Relaxed structures from a DFT study of In on Ru's site at the top of the slip by 1/3[1-100] on (0001) in Ru (P63/mmc)

They can include metastable forms and reference structures, such as a clean host or a free molecule. Learned potentials proposed many of the starting structures, and made any amorphous part.

A guest at one site (InRu119), relaxed in r2SCAN with the slip held:
120
Lattice="8.1128 -4.6839 0 0 9.3679 0 0 0.8743 21.4274" pbc="T T T"
Ru 5.41 -1.563 0.982
Ru 1.352 0.779 0.99
Ru 4.057 0.779 0.99
Ru 6.762 0.78 0.985
Ru 0 3.122 0.994
Ru 2.704 3.125 0.981
Ru 5.409 3.122 0.994
Ru 8.111 3.121 0.982
Ru 1.351 5.467 0.986
Ru 4.058 5.467 0.986
Ru 6.759 5.464 0.985
Ru 2.704 7.808 0.993
Ru 8.109 -3.121 3.116
Ru 4.057 -0.786 3.12
Ru 6.769 -0.786 3.137
Ru 2.704 1.564 3.137
Ru 5.412 1.563 3.116
Ru 8.111 1.563 3.128
Ru 1.344 3.906 3.115
Ru 4.065 3.906 3.115
Ru 6.753 3.898 3.137
Ru 5.411 6.247 3.128
Ru 2.704 6.252 3.129
Ru 1.352 8.582 3.12
Ru 5.411 -1.56 5.238
Ru 1.337 0.767 5.209
Ru 4.072 0.767 5.209
Ru 6.759 0.776 5.24
Ru 8.11 3.124 5.238
Ru 2.704 3.16 5.189
Ru 1.349 5.465 5.237
Ru 4.059 5.465 5.237
Ru 6.762 5.46 5.24
Ru 2.704 7.817 5.25
Ru 0.019 3.116 5.27
Ru 5.39 3.116 5.27
Ru 8.105 1.569 7.324
Ru 2.704 6.245 7.321
Ru 5.417 6.253 7.324
Ru 8.018 -3.134 7.36
Ru 4.09 -0.859 7.395
Ru 6.761 -0.789 7.358
Ru 5.503 1.55 7.36
Ru 6.76 3.895 7.358
Ru 1.302 3.988 7.395
Ru 4.107 3.988 7.395
Ru 1.319 8.509 7.395
In 2.704 1.571 7.452
Ru 1.365 6.348 9.649
Ru 4.043 6.348 9.649
Ru 6.768 -3.023 9.678
Ru 2.704 -0.691 9.689
Ru 5.41 -0.679 9.683
Ru 8.101 -0.698 9.679
Ru 1.288 1.661 9.744
Ru 4.12 1.661 9.744
Ru 6.753 1.661 9.678
Ru 2.704 3.963 9.652
Ru 5.421 3.986 9.679
Ru 8.112 4.005 9.683
Ru 5.402 -2.251 11.776
Ru 8.104 -2.242 11.786
Ru 1.351 0.085 11.795
Ru 4.058 0.085 11.795
Ru 6.763 0.095 11.787
Ru 2.704 2.438 11.779
Ru 5.418 2.442 11.786
Ru 1.356 4.78 11.768
Ru 4.053 4.78 11.768
Ru 6.758 4.779 11.787
Ru 0.007 7.117 11.776
Ru 2.704 7.119 11.763
Ru 6.757 -3.028 13.896
Ru 2.704 -0.691 13.901
Ru 5.41 -0.689 13.893
Ru 1.354 1.655 13.902
Ru 4.054 1.655 13.902
Ru 6.764 1.656 13.896
Ru 0.004 4.001 13.897
Ru 2.704 3.997 13.887
Ru 5.404 4.001 13.897
Ru 8.112 3.995 13.893
Ru 1.354 6.338 13.893
Ru 4.055 6.338 13.893
Ru 5.408 -2.249 16.038
Ru 8.111 -2.247 16.033
Ru 1.352 0.093 16.039
Ru 4.057 0.093 16.039
Ru 6.761 0.092 16.038
Ru 2.704 2.437 16.041
Ru 5.41 2.437 16.033
Ru 1.352 4.778 16.039
Ru 4.057 4.778 16.039
Ru 6.76 4.776 16.038
Ru 0.001 7.119 16.038
Ru 2.704 7.12 16.036
Ru 6.762 -3.029 18.166
Ru 2.704 -0.687 18.167
Ru 5.409 -0.687 18.165
Ru 1.353 1.655 18.163
Ru 4.056 1.655 18.163
Ru 6.76 1.655 18.166
Ru 0.001 3.997 18.167
Ru 2.704 3.998 18.155
Ru 5.407 3.997 18.167
Ru 1.351 6.339 18.166
Ru 4.058 6.339 18.166
Ru 0 8.681 18.165
Ru 5.409 -2.248 20.284
Ru 1.353 0.094 20.283
Ru 4.056 0.094 20.283
Ru 6.763 0.093 20.285
Ru 0.002 2.437 20.279
Ru 2.704 2.437 20.3
Ru 5.406 2.437 20.279
Ru 1.353 4.775 20.284
Ru 4.056 4.775 20.284
Ru 6.758 4.777 20.285
Ru 0 7.12 20.284
Ru 2.704 7.122 20.279

A guest at one site (InRu119), relaxed in r2SCAN with the slip held:
120
Lattice="8.1128 -4.6839 0 0 9.3679 0 0 0.8743 21.4274" pbc="T T T"
Ru 5.404 -1.559 0.988
Ru 8.11 -1.55 0.974
Ru 1.352 0.779 1
Ru 4.065 0.777 0.974
Ru 6.759 0.78 0.981
Ru 2.707 3.134 0.974
Ru 5.413 3.125 0.988
Ru 8.103 3.116 0.973
Ru 1.352 5.461 0.991
Ru 4.059 5.464 0.981
Ru 6.752 5.461 0.974
Ru 2.714 7.8 0.973
Ru 8.093 -3.115 3.066
Ru 4.053 -0.776 3.134
Ru 6.755 -0.776 3.122
Ru 2.724 1.569 3.066
Ru 5.408 1.562 3.125
Ru 8.109 1.558 3.118
Ru 1.352 3.898 3.13
Ru 4.063 3.908 3.122
Ru 6.764 3.908 3.134
Ru 2.709 6.242 3.118
Ru 5.409 6.246 3.125
Ru 1.352 8.566 3.069
Ru 8.09 -1.517 5.25
Ru 8.09 3.081 5.249
Ru 2.727 3.167 5.25
Ru 1.352 5.466 5.232
Ru 2.727 7.765 5.249
Ru 5.41 -1.561 5.251
In 1.352 0.78 5.345
Ru 4.092 0.775 5.268
Ru 6.755 0.783 5.252
Ru 5.407 3.123 5.251
Ru 4.062 5.467 5.252
Ru 6.725 5.459 5.268
Ru 1.352 3.915 7.324
Ru 0.019 6.224 7.341
Ru 2.685 6.224 7.341
Ru 4.039 -0.792 7.355
Ru 6.748 -0.757 7.353
Ru 5.399 1.571 7.369
Ru 4.069 3.927 7.353
Ru 6.778 3.892 7.355
Ru 5.419 6.255 7.369
Ru 8.022 -3.058 7.498
Ru 2.795 1.626 7.498
Ru 1.352 8.446 7.528
Ru 1.352 6.384 9.65
Ru 6.74 -3.033 9.702
Ru 2.744 -0.674 9.706
Ru 5.393 -0.686 9.669
Ru 1.352 1.606 9.665
Ru 4.077 1.651 9.702
Ru 6.771 1.652 9.668
Ru 0.018 3.992 9.656
Ru 2.686 3.992 9.656
Ru 5.424 3.998 9.669
Ru 8.073 4.01 9.706
Ru 4.046 6.336 9.668
Ru 5.397 -2.246 11.785
Ru 1.352 0.093 11.788
Ru 4.066 0.099 11.795
Ru 6.768 0.088 11.763
Ru 0.005 2.437 11.779
Ru 2.7 2.437 11.779
Ru 5.42 2.438 11.785
Ru 8.11 2.432 11.779
Ru 1.352 4.778 11.759
Ru 4.049 4.772 11.763
Ru 6.751 4.783 11.795
Ru 2.707 7.116 11.779
Ru 6.762 -3.026 13.894
Ru 2.706 -0.688 13.899
Ru 5.413 -0.684 13.894
Ru 6.762 1.65 13.892
Ru 1.352 1.653 13.897
Ru 4.055 1.658 13.894
Ru 0.003 4 13.89
Ru 2.701 4 13.89
Ru 5.404 4 13.894
Ru 8.111 3.996 13.899
Ru 1.352 6.335 13.889
Ru 4.055 6.334 13.892
Ru 5.408 -2.248 16.034
Ru 1.352 0.092 16.031
Ru 4.057 0.094 16.034
Ru 6.762 0.093 16.032
Ru -0.001 2.436 16.03
Ru 2.705 2.436 16.03
Ru 5.41 2.435 16.034
Ru 1.352 4.779 16.032
Ru 4.055 4.777 16.032
Ru 6.76 4.778 16.034
Ru -0.001 7.12 16.033
Ru 2.705 7.12 16.033
Ru 6.765 -3.03 18.158
Ru 2.704 -0.686 18.158
Ru 5.406 -0.685 18.162
Ru 1.352 1.655 18.168
Ru 4.052 1.654 18.158
Ru 6.76 1.655 18.164
Ru 0.001 3.997 18.156
Ru 2.703 3.997 18.156
Ru 5.411 3.998 18.162
Ru 1.352 6.337 18.159
Ru 4.057 6.339 18.164
Ru 0 8.682 18.158
Ru 5.408 -2.249 20.278
Ru 1.352 0.093 20.286
Ru 4.055 0.096 20.287
Ru 6.761 0.094 20.276
Ru 0.001 2.436 20.284
Ru 2.703 2.436 20.284
Ru 5.409 2.435 20.278
Ru 1.352 4.776 20.287
Ru 4.056 4.777 20.276
Ru 6.762 4.78 20.287
Ru -0.001 7.119 20.277
Ru 2.705 7.119 20.277

A guest at one site (InRu119), relaxed in r2SCAN with the slip held:
120
Lattice="8.1128 -4.6839 0 0 9.3679 0 0 0.8743 21.4274" pbc="T T T"
Ru 1.319 0.762 0.912
Ru 4.089 0.762 0.912
Ru 2.704 3.161 0.916
Ru 5.412 -1.562 0.982
Ru 6.762 0.778 0.98
Ru 0.003 3.12 0.993
Ru 5.406 3.12 0.993
Ru 8.109 3.122 0.982
Ru 1.353 5.469 0.981
Ru 4.056 5.469 0.981
Ru 6.76 5.462 0.98
Ru 2.704 7.809 0.991
Ru 8.056 -3.117 3.141
Ru 4.081 -0.831 3.14
Ru 6.76 -0.78 3.142
In 2.704 1.558 3.114
Ru 5.466 1.567 3.141
Ru 1.319 3.95 3.138
Ru 4.09 3.95 3.138
Ru 6.762 3.904 3.142
Ru 0 6.244 3.141
Ru 2.704 6.245 3.138
Ru 5.409 6.244 3.141
Ru 1.328 8.537 3.14
Ru 5.414 -1.565 5.271
Ru 1.334 0.766 5.34
Ru 4.074 0.766 5.34
Ru 6.764 0.776 5.273
Ru 0.006 3.123 5.264
Ru 2.704 3.145 5.33
Ru 5.403 3.123 5.264
Ru 8.107 3.119 5.271
Ru 1.354 5.474 5.267
Ru 4.054 5.474 5.267
Ru 6.757 5.46 5.273
Ru 2.704 7.812 5.258
Ru 8.094 -3.118 7.387
Ru 4.067 -0.798 7.393
Ru 6.758 -0.789 7.364
Ru 2.704 1.571 7.373
Ru 5.427 1.566 7.387
Ru 8.109 1.554 7.369
Ru 1.352 3.924 7.386
Ru 4.057 3.924 7.386
Ru 6.763 3.895 7.364
Ru 5.413 6.238 7.369
Ru 2.704 6.252 7.358
Ru 1.341 8.57 7.393
Ru 6.75 -3.025 9.682
Ru 2.704 -0.691 9.675
Ru 5.412 -0.677 9.676
Ru 8.109 -0.695 9.677
Ru 1.354 1.651 9.678
Ru 4.055 1.651 9.678
Ru 6.771 1.659 9.682
Ru 2.704 3.987 9.667
Ru 5.412 3.989 9.677
Ru 8.109 4.007 9.676
Ru 1.348 6.343 9.667
Ru 4.061 6.343 9.667
Ru 5.406 -2.246 11.775
Ru 1.353 0.093 11.778
Ru 4.055 0.093 11.778
Ru 6.764 0.095 11.778
Ru 0.001 2.434 11.776
Ru 2.704 2.436 11.777
Ru 5.407 2.434 11.776
Ru 1.352 4.777 11.77
Ru 4.056 4.777 11.77
Ru 6.758 4.778 11.778
Ru 0.002 7.121 11.775
Ru 2.704 7.118 11.773
Ru 6.76 -3.028 13.888
Ru 2.704 -0.688 13.889
Ru 5.409 -0.687 13.888
Ru 1.353 1.655 13.888
Ru 4.056 1.655 13.888
Ru 6.761 1.656 13.888
Ru 0.002 3.997 13.888
Ru 2.704 3.999 13.882
Ru 5.406 3.997 13.888
Ru 1.352 6.338 13.888
Ru 4.057 6.338 13.888
Ru 0 8.681 13.888
Ru 5.409 -2.248 16.029
Ru 1.352 0.094 16.025
Ru 4.056 0.094 16.025
Ru 6.763 0.093 16.029
Ru 0.002 2.437 16.024
Ru 2.704 2.435 16.04
Ru 5.407 2.437 16.024
Ru 1.352 4.777 16.024
Ru 4.056 4.777 16.024
Ru 6.759 4.777 16.029
Ru 0 7.12 16.029
Ru 2.704 7.121 16.027
Ru 6.759 -3.029 18.156
Ru 2.704 -0.686 18.16
Ru 5.41 -0.687 18.156
Ru 1.351 1.653 18.158
Ru 4.058 1.653 18.158
Ru 6.762 1.655 18.156
Ru 0.002 3.997 18.161
Ru 2.704 3.999 18.156
Ru 5.407 3.997 18.161
Ru 8.112 3.996 18.156
Ru 1.352 6.34 18.156
Ru 4.057 6.34 18.156
Ru 5.408 -2.248 20.276
Ru 8.102 -2.243 20.267
Ru 1.352 0.081 20.269
Ru 4.057 0.081 20.269
Ru 6.765 0.091 20.284
Ru 2.704 2.437 20.289
Ru 5.42 2.441 20.267
Ru 1.342 4.785 20.268
Ru 4.067 4.785 20.268
Ru 6.756 4.775 20.284
Ru 0 7.12 20.276
Ru 2.704 7.124 20.281

A guest at one site (InRu119), relaxed in r2SCAN with the slip held:
120
Lattice="8.1128 -4.6839 0 0 9.3679 0 0 0.8743 21.4274" pbc="T T T"
Ru 5.41 -1.563 0.994
Ru 8.09 -1.506 0.994
In 1.352 0.781 1
Ru 4.118 0.773 0.994
Ru 6.761 0.781 0.994
Ru 5.407 3.121 0.994
Ru 8.078 3.074 0.994
Ru 2.727 3.178 0.994
Ru 1.352 5.467 0.995
Ru 4.056 5.465 0.994
Ru 6.699 5.457 0.994
Ru 2.739 7.758 0.994
Ru 4.05 -0.776 3.145
Ru 1.352 3.9 3.144
Ru 6.767 3.908 3.145
Ru 8.085 -3.106 3.215
Ru 6.756 -0.78 3.152
Ru 2.732 1.578 3.215
Ru 5.411 1.563 3.154
Ru 8.112 1.559 3.155
Ru 4.061 3.904 3.152
Ru 2.705 6.243 3.155
Ru 5.406 6.247 3.154
Ru 1.352 8.551 3.216
Ru 5.405 -1.558 5.262
Ru 8.111 -1.548 5.276
Ru 1.352 0.78 5.27
Ru 4.063 0.776 5.281
Ru 6.761 0.779 5.27
Ru 2.706 3.136 5.276
Ru 5.412 3.126 5.262
Ru 8.102 3.114 5.283
Ru 1.352 5.463 5.26
Ru 4.057 5.463 5.27
Ru 6.754 5.46 5.281
Ru 2.715 7.798 5.283
Ru 8.11 -3.113 7.375
Ru 4.05 -0.777 7.37
Ru 6.757 -0.782 7.372
Ru 2.707 1.571 7.375
Ru 5.411 1.559 7.371
Ru 1.352 3.901 7.359
Ru 4.06 3.902 7.372
Ru 6.767 3.907 7.37
Ru 0 6.238 7.375
Ru 2.704 6.238 7.375
Ru 5.406 6.243 7.371
Ru 1.352 8.585 7.376
Ru 6.758 -3.03 9.669
Ru 2.704 -0.686 9.674
Ru 5.409 -0.687 9.668
Ru 1.352 1.645 9.673
Ru 4.059 1.654 9.669
Ru 6.761 1.658 9.672
Ru 0 3.997 9.666
Ru 2.704 3.997 9.666
Ru 5.408 3.997 9.668
Ru 1.352 6.344 9.669
Ru 4.056 6.342 9.672
Ru 0 8.682 9.674
Ru 5.409 -2.248 11.769
Ru 1.352 0.094 11.771
Ru 4.057 0.093 11.77
Ru 6.763 0.093 11.767
Ru 0.001 2.436 11.765
Ru 2.703 2.436 11.765
Ru 5.408 2.436 11.769
Ru 1.352 4.778 11.767
Ru 4.054 4.777 11.767
Ru 6.76 4.777 11.77
Ru 0 7.119 11.771
Ru 2.704 7.119 11.771
Ru 6.763 -3.03 13.879
Ru 2.705 -0.686 13.88
Ru 5.407 -0.686 13.881
Ru 1.352 1.656 13.897
Ru 4.054 1.654 13.879
Ru 6.76 1.655 13.883
Ru 0.002 3.996 13.878
Ru 2.702 3.996 13.878
Ru 5.41 3.998 13.881
Ru 1.352 6.337 13.881
Ru 4.057 6.339 13.883
Ru -0.001 8.682 13.88
Ru 5.407 -2.249 16.022
Ru 8.112 -2.247 16.025
Ru 1.352 0.09 16.024
Ru 4.055 0.095 16.03
Ru 6.759 0.095 16.021
Ru 2.706 2.437 16.025
Ru 5.41 2.435 16.022
Ru 1.352 4.779 16.029
Ru 4.058 4.779 16.021
Ru 6.762 4.779 16.03
Ru -0.001 7.117 16.023
Ru 2.705 7.117 16.023
Ru 6.751 -3.035 18.143
Ru 2.715 -0.694 18.144
Ru 4.066 1.649 18.143
Ru -0.001 4.01 18.142
Ru 2.705 4.01 18.142
Ru 8.102 3.99 18.144
Ru 5.405 -0.685 18.161
Ru 1.352 1.655 18.163
Ru 6.761 1.655 18.156
Ru 5.412 3.999 18.161
Ru 1.352 6.337 18.161
Ru 4.056 6.339 18.156
Ru 8.084 -2.231 20.213
Ru 1.352 0.06 20.214
Ru 2.733 2.453 20.213
Ru 5.407 -2.246 20.275
Ru 4.051 0.096 20.289
Ru 6.756 0.095 20.275
Ru 5.411 2.438 20.275
Ru 1.352 4.773 20.285
Ru 4.061 4.778 20.275
Ru 6.766 4.78 20.289
Ru 0.002 7.115 20.274
Ru 2.703 7.115 20.274

A guest at one site (InRu119), relaxed in r2SCAN with the slip held:
120
Lattice="8.1128 -4.6839 0 0 9.3679 0 0 0.8743 21.4274" pbc="T T T"
Ru 5.405 -1.558 0.999
Ru 8.111 -1.548 1.016
Ru 1.352 0.78 0.994
Ru 4.068 0.775 1.018
Ru 6.76 0.78 1.005
Ru 2.707 3.136 1.016
Ru 5.412 3.126 0.999
Ru 8.102 3.114 1.017
Ru 1.352 5.46 0.999
Ru 4.057 5.464 1.005
Ru 6.75 5.459 1.018
Ru 2.715 7.798 1.017
Ru 4.054 -0.781 3.144
Ru 0 1.563 3.146
Ru 2.705 1.563 3.146
Ru 8.111 1.56 3.15
Ru 1.352 3.903 3.143
Ru 6.763 3.903 3.144
Ru 2.706 6.244 3.15
Ru 1.352 8.586 3.148
Ru 6.759 -0.778 3.15
Ru 5.41 1.56 3.152
Ru 4.058 3.906 3.15
Ru 5.407 6.244 3.152
Ru 5.407 -1.56 5.262
Ru 8.112 -1.562 5.264
Ru 1.352 0.783 5.256
Ru 4.052 0.778 5.268
Ru 6.76 0.783 5.262
Ru 2.705 3.122 5.264
Ru 5.41 3.124 5.262
Ru 1.352 5.463 5.263
Ru 4.057 5.467 5.262
Ru 6.765 5.462 5.268
Ru 0.003 7.806 5.269
Ru 2.702 7.806 5.269
Ru 8.103 -3.117 7.368
Ru 4.057 -0.786 7.362
Ru 6.761 -0.777 7.362
Ru 2.714 1.567 7.368
Ru 5.401 1.56 7.363
Ru 1.352 3.901 7.357
Ru 4.056 3.906 7.362
Ru 6.761 3.898 7.362
Ru 0.006 6.241 7.364
Ru 2.698 6.241 7.364
Ru 5.416 6.244 7.363
Ru 1.352 8.596 7.372
Ru 6.76 -3.03 9.658
Ru 2.705 -0.685 9.657
Ru 5.405 -0.682 9.661
Ru 1.352 1.645 9.67
Ru 4.057 1.654 9.658
Ru 6.76 1.656 9.662
Ru 0.002 3.994 9.652
Ru 2.702 3.994 9.652
Ru 5.412 4.002 9.661
Ru 8.112 3.999 9.657
Ru 1.352 6.341 9.66
Ru 4.057 6.34 9.662
Ru 5.407 -2.247 11.759
Ru 1.352 0.089 11.766
Ru 4.057 0.095 11.765
Ru 6.761 0.093 11.757
Ru 0 2.436 11.762
Ru 2.704 2.436 11.762
Ru 5.41 2.437 11.759
Ru 1.352 4.78 11.761
Ru 4.056 4.777 11.757
Ru 6.76 4.779 11.765
Ru 0 7.119 11.761
Ru 2.704 7.119 11.761
Ru 6.749 -3.034 13.865
Ru 2.717 -0.694 13.868
Ru 5.405 -0.683 13.882
Ru 1.352 1.653 13.89
Ru 4.068 1.65 13.865
Ru 6.76 1.653 13.874
Ru 0 4.01 13.864
Ru 2.704 4.01 13.864
Ru 5.412 4.001 13.882
Ru 8.1 3.99 13.868
Ru 1.352 6.333 13.884
Ru 4.057 6.337 13.874
Ru 8.08 -2.23 15.948
Ru 2.737 2.454 15.948
Ru 5.407 -2.246 16.02
Ru 1.352 0.055 15.95
Ru 4.053 0.096 16.032
Ru 6.757 0.094 16.023
Ru 5.41 2.438 16.02
Ru 1.352 4.776 16.031
Ru 4.06 4.778 16.023
Ru 6.764 4.78 16.032
Ru 0 7.116 16.021
Ru 2.704 7.116 16.021
Ru 6.706 -3.035 18.165
Ru 2.736 -0.731 18.167
Ru 5.41 -0.689 18.167
Ru 8.092 -0.638 18.164
Ru 4.111 1.649 18.165
In 1.352 1.656 18.154
Ru 6.761 1.656 18.166
Ru 2.726 4.046 18.164
Ru 5.407 3.995 18.167
Ru 8.081 3.953 18.167
Ru 1.352 6.342 18.167
Ru 4.056 6.34 18.166
Ru 5.405 -2.246 20.303
Ru 4.052 0.097 20.291
Ru 6.757 0.096 20.301
Ru 5.412 2.438 20.303
Ru 1.352 4.774 20.29
Ru 4.06 4.78 20.301
Ru 6.765 4.781 20.291
Ru 0 7.114 20.303
Ru 2.704 7.114 20.303
Ru 8.085 -2.233 20.368
Ru 1.352 0.062 20.368
Ru 2.732 2.451 20.368
